Relaxed structures from a DFT study of one H2 molecule in amorphous Si4O5N2

They can include metastable forms, forms that only their symmetry keeps from distorting, and reference structures, such as a clean host or a free molecule. Many lattices were held, and may come from another functional. Learned potentials proposed many of the starting structures, and made any amorphous part.

A cell of the film with one added H2 (2 H, 20 N, 50 O and 40 Si atoms), relaxed in r2SCAN+rVV10:
112
Lattice="11.4349 -0.0912 0.0639 -0.0918 11.4043 0.1485 0.0654 0.1486 11.1513" pbc="T T T"
O 7.428 5.521 0.285
Si 4.659 2.618 0.384
Si 1.976 7.772 0.421
Si 1.476 10.512 0.408
O 6.222 3.075 0.585
O 0.443 7.327 0.603
Si 7.668 2.351 0.743
N 3.495 3.811 0.915
O 9.158 7.467 0.865
N 2.957 6.518 1.047
N 7.189 0.731 1.098
O 11.004 2.246 1.12
N 2.443 9.302 1.113
O 7.668 9.54 1.224
N 9.732 11.209 1.177
N 4.303 1.185 1.287
O 10.204 5.157 1.263
N 5.599 7.321 1.325
O 0.959 0.046 1.411
Si 10.531 6.759 1.373
Si 5.684 0.289 1.803
Si 11.032 0.763 1.809
Si 8.192 10.945 1.842
Si 6.459 8.711 1.924
O 8.463 3.075 1.961
N 5.27 9.982 1.986
Si 4.177 6.838 2.226
Si 9.259 4.411 2.363
Si 3.621 9.633 2.386
Si 3.278 4.061 2.649
Si 3.379 1.22 2.771
O 8.11 5.455 2.861
O 1.823 1.579 3.047
O 1.703 4.375 3.02
O 10.837 7.107 2.955
O 3.735 8.153 3.113
N 4.319 5.378 3.158
O 7.289 8.112 3.224
O 3.21 10.977 3.247
O 5.761 0.772 3.393
O 10.828 0.899 3.411
O 3.867 2.713 3.371
O 10.365 4.043 3.49
O 7.984 11.045 3.518
Si 7.753 6.693 3.837
Si 0.428 4.245 4.036
Si 0.713 1.431 4.196
Si 7.045 0.5 4.37
Si 10.772 6.871 4.538
Si 5.207 5.238 4.632
O 6.449 6.284 4.728
O 7.746 1.946 4.75
O 0.579 2.877 4.911
O 5.884 3.791 4.931
N 9.101 6.677 4.909
N 0.334 5.612 5.059
O 1.131 0.334 5.271
O -0.021 8.178 5.336
Si 7.154 3.136 5.693
O 4.186 5.593 5.838
N 6.254 11.307 6.014
O 8.191 4.33 6.096
Si 8.703 5.843 6.332
Si 0.428 5.588 6.755
Si 0.411 8.383 6.899
O 1.395 9.646 6.944
Si 0.786 11.145 6.878
O 6.675 2.395 7.063
Si 5.814 1.015 7.181
O 10.224 5.763 7.17
O 8.274 10.008 7.284
Si 6.68 10.192 7.303
O 10.634 11.043 7.272
H 9.96 2.232 7.432
Si 4.438 5.615 7.437
O 4.301 1.541 7.534
N 1.098 6.949 7.536
N 8.204 6.932 7.508
O 0.941 4.322 7.576
O 6.083 8.7 7.558
H 9.384 2.532 7.799
O 5.939 5.994 7.82
O 1.599 0.583 7.851
N 10.456 8.492 7.927
O 4.045 4.145 7.962
Si 9.671 9.995 8.05
O 3.619 6.834 8.088
Si 6.749 7.347 8.246
Si 9.703 7.003 8.348
O 6.149 11.28 8.437
Si 3.821 2.686 8.607
Si 2.21 6.857 8.856
N 2.194 2.65 9.203
Si 1.264 4.064 9.178
Si 1.431 1.137 9.349
O 9.383 10.397 9.613
N 2.156 5.391 9.82
N 9.803 6.362 9.812
O 4.713 2.511 9.938
N 7.032 7.503 9.936
O 2.22 8.065 9.935
N 11.22 1.057 9.993
O 11.276 3.725 9.977
O 2.357 0.188 10.304
O 4.858 5.72 10.521
O 8.897 2.528 10.703
Si 10.543 2.492 10.711
Si 8.528 6.783 10.736
Si 10.403 10.975 10.723
O 0.225 10.027 10.801
Si 3.346 5.375 11.104
Si 6.142 6.552 11.084

A cell of the film with one added H2 (2 H, 20 N, 50 O and 40 Si atoms), relaxed in r2SCAN+rVV10:
112
Lattice="11.4349 -0.0912 0.0639 -0.0918 11.4043 0.1485 0.0654 0.1486 11.1513" pbc="T T T"
O 7.429 5.524 0.284
Si 4.659 2.62 0.387
Si 1.973 7.772 0.425
Si 1.472 10.513 0.416
O 6.221 3.078 0.588
O 0.441 7.325 0.607
Si 7.667 2.353 0.741
N 3.497 3.813 0.917
O 9.155 7.469 0.867
N 2.96 6.521 1.046
N 7.186 0.732 1.094
O 11.006 2.248 1.113
N 2.437 9.303 1.119
O 7.664 9.542 1.22
N 9.729 11.214 1.172
N 4.302 1.187 1.289
O 10.2 5.158 1.262
N 5.602 7.322 1.329
O 0.953 0.046 1.417
Si 10.528 6.761 1.373
Si 5.683 0.291 1.806
Si 11.027 0.767 1.808
Si 8.19 10.948 1.837
Si 6.459 8.712 1.93
O 8.464 3.075 1.96
N 5.271 9.984 1.996
Si 4.179 6.839 2.228
Si 9.257 4.412 2.363
Si 3.62 9.634 2.391
Si 3.28 4.064 2.65
Si 3.378 1.222 2.773
O 8.109 5.455 2.864
O 1.822 1.583 3.046
O 1.704 4.38 3.017
O 10.834 7.109 2.955
O 3.735 8.154 3.116
N 4.322 5.38 3.162
O 7.293 8.114 3.228
O 3.209 10.98 3.25
O 5.764 0.781 3.393
O 10.825 0.907 3.41
O 3.867 2.716 3.374
O 10.366 4.046 3.488
O 7.985 11.048 3.513
Si 7.755 6.694 3.84
Si 0.429 4.249 4.033
Si 0.712 1.436 4.196
Si 7.049 0.504 4.366
Si 10.773 6.873 4.537
Si 5.21 5.24 4.636
O 7.753 1.948 4.747
O 6.451 6.286 4.732
O 0.581 2.883 4.91
O 5.893 3.795 4.937
N 9.104 6.675 4.911
N 0.337 5.616 5.056
O 1.132 0.342 5.272
O -0.02 8.181 5.333
Si 7.166 3.138 5.694
O 4.188 5.593 5.842
N 6.26 11.309 6.008
O 8.213 4.32 6.103
Si 8.712 5.841 6.335
Si 0.436 5.591 6.751
Si 0.417 8.385 6.895
O 1.399 9.649 6.935
Si 0.793 11.149 6.879
O 6.691 2.395 7.064
Si 5.829 1.017 7.181
O 10.234 5.766 7.171
O 8.289 10.008 7.268
Si 6.696 10.194 7.293
O 10.642 11.052 7.28
Si 4.442 5.616 7.441
O 4.316 1.54 7.538
N 8.212 6.929 7.511
N 1.107 6.951 7.531
O 6.098 8.703 7.547
O 0.949 4.324 7.571
O 5.944 5.998 7.819
O 1.615 0.572 7.857
N 10.465 8.494 7.927
O 4.051 4.146 7.966
Si 9.679 9.997 8.047
O 3.624 6.835 8.097
Si 6.755 7.35 8.244
Si 9.71 7.006 8.35
O 6.179 11.285 8.431
Si 3.828 2.684 8.609
Si 2.211 6.857 8.858
N 2.197 2.649 9.199
Si 1.267 4.064 9.173
Si 1.433 1.136 9.348
O 9.382 10.394 9.61
N 2.156 5.391 9.82
N 9.81 6.368 9.815
O 4.714 2.509 9.942
N 7.037 7.505 9.935
O 2.208 8.064 9.937
N 11.215 1.059 9.982
O 11.275 3.724 9.964
H 4.321 9.451 9.972
H 5.022 9.627 10.151
O 2.354 0.193 10.314
O 4.86 5.724 10.522
O 8.896 2.531 10.7
Si 10.541 2.494 10.705
Si 8.53 6.785 10.735
Si 10.4 10.978 10.719
O 0.223 10.031 10.802
Si 3.348 5.377 11.105
Si 6.144 6.557 11.084

A cell of the film with one added H2 (2 H, 20 N, 50 O and 40 Si atoms), relaxed in r2SCAN+rVV10:
112
Lattice="11.4349 -0.0912 0.0639 -0.0918 11.4043 0.1485 0.0654 0.1486 11.1513" pbc="T T T"
O 7.433 5.539 0.298
Si 4.665 2.62 0.381
Si 1.979 7.772 0.418
Si 1.48 10.512 0.41
O 6.229 3.075 0.581
O 0.446 7.327 0.602
Si 7.674 2.348 0.747
N 3.5 3.812 0.911
O 9.164 7.479 0.864
N 2.96 6.518 1.043
N 7.192 0.729 1.1
O 11.022 2.242 1.124
N 2.447 9.302 1.111
O 7.668 9.54 1.219
N 9.737 11.207 1.178
N 4.306 1.188 1.284
O 10.2 5.163 1.26
N 5.597 7.327 1.319
O 0.961 0.037 1.418
Si 10.533 6.764 1.372
Si 5.686 0.29 1.802
Si 11.037 0.758 1.814
Si 8.195 10.943 1.84
Si 6.459 8.713 1.922
O 8.466 3.078 1.964
N 5.272 9.983 1.985
Si 4.179 6.84 2.222
Si 9.26 4.416 2.363
Si 3.623 9.633 2.385
Si 3.282 4.064 2.644
Si 3.381 1.222 2.768
O 8.11 5.456 2.865
O 1.826 1.58 3.047
O 1.708 4.381 3.016
O 10.839 7.11 2.954
O 3.736 8.154 3.112
N 4.325 5.379 3.152
O 7.288 8.113 3.222
O 3.212 10.979 3.244
O 5.762 0.773 3.391
O 10.831 0.898 3.415
O 3.869 2.716 3.368
O 10.37 4.049 3.485
O 7.985 11.039 3.516
Si 7.754 6.696 3.838
Si 0.432 4.25 4.032
Si 0.717 1.435 4.198
Si 7.047 0.497 4.364
Si 10.772 6.874 4.536
Si 5.209 5.239 4.627
O 7.752 1.942 4.739
O 6.449 6.287 4.73
O 0.584 2.883 4.908
O 5.891 3.793 4.921
N 9.102 6.679 4.908
N 0.336 5.616 5.057
O 1.135 0.343 5.276
O -0.02 8.182 5.332
Si 7.163 3.135 5.678
O 4.179 5.585 5.828
N 6.254 11.306 6.008
O 8.21 4.32 6.079
Si 8.705 5.839 6.329
Si 0.428 5.591 6.753
Si 0.41 8.387 6.896
O 1.393 9.649 6.941
Si 0.789 11.15 6.882
O 6.679 2.394 7.046
Si 5.814 1.017 7.172
O 10.224 5.763 7.17
O 8.278 10.018 7.283
Si 6.684 10.198 7.3
O 10.637 11.055 7.281
Si 4.431 5.619 7.426
O 4.303 1.547 7.528
N 8.204 6.932 7.502
N 1.094 6.952 7.535
O 0.94 4.324 7.575
O 6.086 8.708 7.554
O 5.93 6.011 7.797
O 1.613 0.575 7.857
N 10.455 8.497 7.922
O 4.05 4.15 7.961
O 3.612 6.834 8.08
Si 9.674 10.002 8.051
Si 6.749 7.351 8.237
Si 9.701 7.008 8.345
O 6.15 11.287 8.431
Si 3.824 2.689 8.604
H 7.412 4.066 8.789
Si 2.207 6.859 8.854
H 8.039 4.298 9.118
N 2.197 2.652 9.2
Si 1.264 4.065 9.176
Si 1.438 1.137 9.35
O 9.385 10.396 9.616
N 2.155 5.393 9.818
N 9.802 6.373 9.811
O 4.717 2.513 9.934
N 7.031 7.503 9.929
O 2.221 8.066 9.933
N 11.223 1.056 9.988
O 11.274 3.723 9.973
O 2.362 0.195 10.312
O 4.862 5.721 10.516
O 8.911 2.509 10.719
Si 10.553 2.487 10.717
Si 8.529 6.797 10.738
Si 10.406 10.975 10.723
O 0.23 10.029 10.799
Si 3.349 5.376 11.1
Si 6.144 6.556 11.081

A cell of the film with one added H2 (2 H, 20 N, 50 O and 40 Si atoms), relaxed in r2SCAN+rVV10:
112
Lattice="11.4349 -0.0912 0.0639 -0.0918 11.4043 0.1485 0.0654 0.1486 11.1513" pbc="T T T"
O 7.428 5.521 0.281
Si 4.659 2.62 0.386
Si 1.974 7.771 0.422
Si 1.471 10.513 0.409
O 6.221 3.078 0.588
O 0.44 7.33 0.606
Si 7.668 2.353 0.741
N 3.495 3.812 0.915
O 9.153 7.469 0.864
N 2.957 6.518 1.046
N 7.187 0.732 1.096
O 11.008 2.247 1.109
N 2.442 9.304 1.109
O 7.666 9.541 1.222
N 9.728 11.214 1.169
N 4.302 1.186 1.287
O 10.2 5.159 1.258
N 5.599 7.322 1.323
O 0.951 0.04 1.415
Si 10.526 6.762 1.37
Si 5.683 0.29 1.803
Si 11.028 0.766 1.803
Si 8.19 10.947 1.838
Si 6.458 8.711 1.924
O 8.465 3.075 1.959
N 5.269 9.983 1.984
Si 4.178 6.838 2.225
Si 9.257 4.414 2.36
Si 3.619 9.634 2.384
Si 3.279 4.063 2.648
Si 3.377 1.221 2.77
O 8.107 5.456 2.86
O 1.821 1.583 3.04
O 1.704 4.381 3.014
O 10.83 7.109 2.952
O 3.733 8.154 3.111
N 4.322 5.378 3.159
O 7.287 8.112 3.225
O 3.208 10.978 3.246
O 5.761 0.773 3.393
O 10.823 0.91 3.405
O 3.865 2.714 3.373
O 10.365 4.049 3.485
O 7.984 11.045 3.514
Si 7.752 6.693 3.838
Si 0.429 4.251 4.029
Si 0.71 1.439 4.189
Si 7.046 0.5 4.367
Si 10.769 6.871 4.534
Si 5.209 5.237 4.634
O 7.749 1.944 4.746
O 6.45 6.284 4.731
O 0.58 2.884 4.904
O 5.892 3.793 4.936
N 9.101 6.673 4.909
N 0.337 5.617 5.052
O 1.127 0.345 5.267
O -0.026 8.18 5.33
Si 7.164 3.135 5.693
O 4.185 5.591 5.838
N 6.256 11.307 6.012
O 8.214 4.317 6.1
Si 8.712 5.837 6.333
Si 0.437 5.593 6.748
Si 0.411 8.385 6.89
O 1.387 9.653 6.921
Si 0.783 11.154 6.873
O 6.693 2.394 7.065
Si 5.832 1.016 7.186
O 10.234 5.765 7.169
O 8.288 10.004 7.263
Si 6.696 10.192 7.296
O 10.634 11.054 7.276
Si 4.441 5.614 7.437
O 4.318 1.539 7.541
N 8.212 6.924 7.51
N 1.106 6.954 7.528
O 6.103 8.699 7.547
O 0.949 4.325 7.567
O 5.942 5.995 7.815
O 1.605 0.577 7.85
N 10.462 8.494 7.926
O 4.051 4.144 7.962
Si 9.675 9.997 8.045
O 3.623 6.832 8.091
H 3.556 9.805 8.146
Si 6.755 7.345 8.241
Si 9.71 7.004 8.348
O 6.193 11.288 8.437
Si 3.827 2.684 8.607
H 3.872 10.138 8.731
Si 2.211 6.857 8.855
N 2.196 2.649 9.195
Si 1.266 4.064 9.169
Si 1.429 1.138 9.344
O 9.379 10.393 9.608
N 2.155 5.39 9.817
N 9.809 6.369 9.814
O 4.712 2.51 9.941
N 7.032 7.503 9.933
O 2.209 8.059 9.937
N 11.212 1.059 9.978
O 11.273 3.724 9.959
O 2.351 0.2 10.313
O 4.857 5.72 10.519
O 8.895 2.532 10.699
Si 10.54 2.494 10.702
Si 8.527 6.785 10.733
Si 10.398 10.978 10.716
O 0.223 10.032 10.794
Si 3.345 5.375 11.103
Si 6.142 6.552 11.081

A cell of the film with one added H2 (2 H, 20 N, 50 O and 40 Si atoms), relaxed in r2SCAN+rVV10:
112
Lattice="11.4349 -0.0912 0.0639 -0.0918 11.4043 0.1485 0.0654 0.1486 11.1513" pbc="T T T"
O 7.483 5.514 0.276
Si 4.71 2.618 0.373
Si 2.028 7.774 0.408
Si 1.524 10.516 0.385
O 6.271 3.076 0.577
O 0.495 7.33 0.594
Si 7.719 2.354 0.731
N 3.546 3.811 0.905
O 9.208 7.464 0.855
N 3.011 6.519 1.031
N 7.241 0.733 1.087
O 11.057 2.258 1.091
N 2.492 9.309 1.093
O 7.724 9.541 1.214
N 9.783 11.217 1.162
N 4.354 1.184 1.274
O 10.258 5.16 1.255
N 5.655 7.318 1.312
O 1.015 0.065 1.38
Si 10.583 6.763 1.364
Si 5.736 0.288 1.79
Si 11.085 0.776 1.783
Si 8.245 10.948 1.832
O 8.519 3.075 1.948
Si 6.514 8.71 1.911
N 5.323 9.98 1.969
Si 4.232 6.836 2.21
Si 9.312 4.412 2.352
Si 3.672 9.635 2.365
Si 3.333 4.061 2.638
Si 3.434 1.218 2.761
O 8.162 5.453 2.852
O 10.887 7.114 2.946
O 1.879 1.576 3.041
O 1.758 4.377 3.009
N 4.375 5.378 3.147
O 3.785 8.154 3.087
O 7.341 8.11 3.213
O 3.264 10.975 3.232
O 5.81 0.768 3.381
O 10.876 0.918 3.383
O 3.923 2.714 3.359
O 10.42 4.046 3.479
O 8.034 11.042 3.507
Si 7.806 6.692 3.828
Si 0.483 4.248 4.025
Si 0.759 1.434 4.18
Si 7.093 0.495 4.36
Si 10.825 6.875 4.529
Si 5.261 5.237 4.623
O 7.795 1.94 4.741
O 6.503 6.283 4.722
O 0.634 2.879 4.899
O 5.942 3.792 4.927
N 9.155 6.671 4.9
N 0.391 5.618 5.045
O 1.15 0.322 5.248
O 0.027 8.183 5.33
H 4.063 8.838 5.452
Si 7.21 3.13 5.687
O 4.237 5.59 5.826
N 6.301 11.302 6.003
O 8.261 4.311 6.094
H 3.787 8.933 6.136
Si 8.76 5.832 6.322
Si 0.487 5.595 6.741
Si 0.453 8.389 6.895
Si 0.811 11.158 6.865
O 1.422 9.662 6.956
O 6.73 2.385 7.056
Si 5.86 1.009 7.17
O 10.282 5.762 7.159
O 8.314 10.001 7.274
Si 6.721 10.183 7.293
O 10.662 11.053 7.272
Si 4.487 5.611 7.426
O 4.349 1.54 7.523
N 8.255 6.917 7.498
N 1.149 6.957 7.526
O 1.005 4.328 7.557
O 6.134 8.69 7.559
O 1.633 0.618 7.815
O 5.989 5.985 7.811
N 10.496 8.492 7.919
O 4.092 4.143 7.951
Si 9.708 9.993 8.044
O 3.67 6.83 8.08
Si 6.801 7.336 8.237
Si 9.752 6.998 8.339
O 6.184 11.271 8.425
Si 3.871 2.684 8.598
Si 2.26 6.859 8.846
N 2.244 2.653 9.198
Si 1.315 4.067 9.161
Si 1.472 1.142 9.324
O 9.42 10.393 9.607
N 2.203 5.393 9.81
N 9.858 6.358 9.803
O 4.764 2.51 9.928
O 11.317 3.727 9.94
N 7.087 7.494 9.927
O 2.271 8.067 9.923
N 11.258 1.059 9.966
O 2.398 0.179 10.264
O 4.911 5.716 10.51
O 8.941 2.533 10.686
Si 10.586 2.498 10.685
Si 8.582 6.777 10.726
Si 10.445 10.978 10.708
O 0.267 10.03 10.788
Si 3.396 5.374 11.092
Si 6.197 6.544 11.074

A cell of the film with one added H2 (2 H, 20 N, 50 O and 40 Si atoms), relaxed in r2SCAN+rVV10:
112
Lattice="11.4349 -0.0912 0.0639 -0.0918 11.4043 0.1485 0.0654 0.1486 11.1513" pbc="T T T"
O 7.406 5.505 0.276
Si 4.65 2.612 0.371
Si 1.962 7.772 0.41
Si 1.478 10.522 0.436
O 6.215 3.065 0.57
O 0.428 7.321 0.584
Si 7.66 2.339 0.732
O 9.148 7.443 0.848
N 3.485 3.806 0.9
N 2.938 6.511 1.033
N 7.18 0.724 1.095
O 11.004 2.248 1.124
N 2.438 9.296 1.116
O 7.667 9.551 1.187
N 9.731 11.213 1.201
N 4.298 1.18 1.28
O 10.201 5.139 1.252
N 5.564 7.324 1.274
O 0.951 0.044 1.443
Si 10.522 6.744 1.359
Si 5.676 0.279 1.792
Si 11.028 0.771 1.831
Si 8.182 10.943 1.843
Si 6.457 8.697 1.86
O 8.472 3.039 1.952
N 5.272 9.969 1.97
Si 4.165 6.833 2.203
Si 9.27 4.374 2.352
Si 3.624 9.622 2.382
Si 3.278 4.058 2.633
Si 3.394 1.213 2.778
O 8.102 5.389 2.852
O 10.831 7.097 2.938
O 1.705 4.373 3.011
O 1.842 1.566 3.081
N 4.317 5.377 3.137
O 7.321 8.037 3.097
O 3.738 8.142 3.107
O 3.219 10.966 3.242
O 5.738 0.758 3.389
O 10.832 0.92 3.432
O 3.878 2.718 3.356
O 10.377 4.022 3.48
O 7.96 11.039 3.52
Si 7.752 6.653 3.789
Si 0.435 4.246 4.032
Si 0.721 1.439 4.22
Si 7.02 0.499 4.375
Si 10.758 6.866 4.522
Si 5.196 5.245 4.615
O 7.721 1.948 4.746
O 6.441 6.29 4.694
O 0.596 2.891 4.922
O 5.871 3.8 4.929
N 9.086 6.662 4.876
N 0.327 5.617 5.047
O 1.118 0.351 5.309
H 6.911 8.84 5.283
O 11.376 8.087 5.394
H 7.635 8.971 5.384
Si 7.14 3.144 5.691
O 4.176 5.609 5.818
N 6.23 11.329 6.031
O 8.186 4.33 6.093
Si 8.68 5.853 6.311
Si 0.405 5.595 6.745
Si 0.378 8.386 6.892
O 1.369 9.641 6.934
Si 0.775 11.146 6.908
O 6.663 2.416 7.068
O 10.2 5.781 7.146
Si 5.789 1.044 7.183
Si 6.651 10.221 7.336
O 10.625 11.062 7.318
Si 4.417 5.631 7.42
O 8.248 10.067 7.363
O 4.273 1.572 7.509
N 1.069 6.954 7.53
N 8.18 6.954 7.479
O 0.906 4.325 7.568
O 6.049 8.735 7.62
O 5.917 6.016 7.802
O 1.618 0.538 7.894
N 10.428 8.503 7.927
O 4.022 4.165 7.951
O 3.591 6.845 8.068
Si 9.659 10.012 8.091
Si 6.731 7.362 8.241
Si 9.674 7.009 8.333
O 6.102 11.317 8.452
Si 3.799 2.704 8.595
Si 2.187 6.864 8.846
N 2.173 2.658 9.189
Si 1.238 4.07 9.168
Si 1.431 1.138 9.37
O 9.383 10.384 9.66
N 2.132 5.396 9.806
N 9.777 6.341 9.785
O 4.692 2.515 9.923
N 7.026 7.488 9.928
O 2.206 8.07 9.926
N 11.214 1.055 10.001
O 11.256 3.723 9.973
O 2.359 0.219 10.35
O 4.837 5.708 10.493
O 8.89 2.516 10.695
Si 10.535 2.488 10.715
Si 8.512 6.76 10.723
O 0.234 10.035 10.822
Si 10.406 10.976 10.752
Si 3.326 5.37 11.088
Si 6.123 6.534 11.059
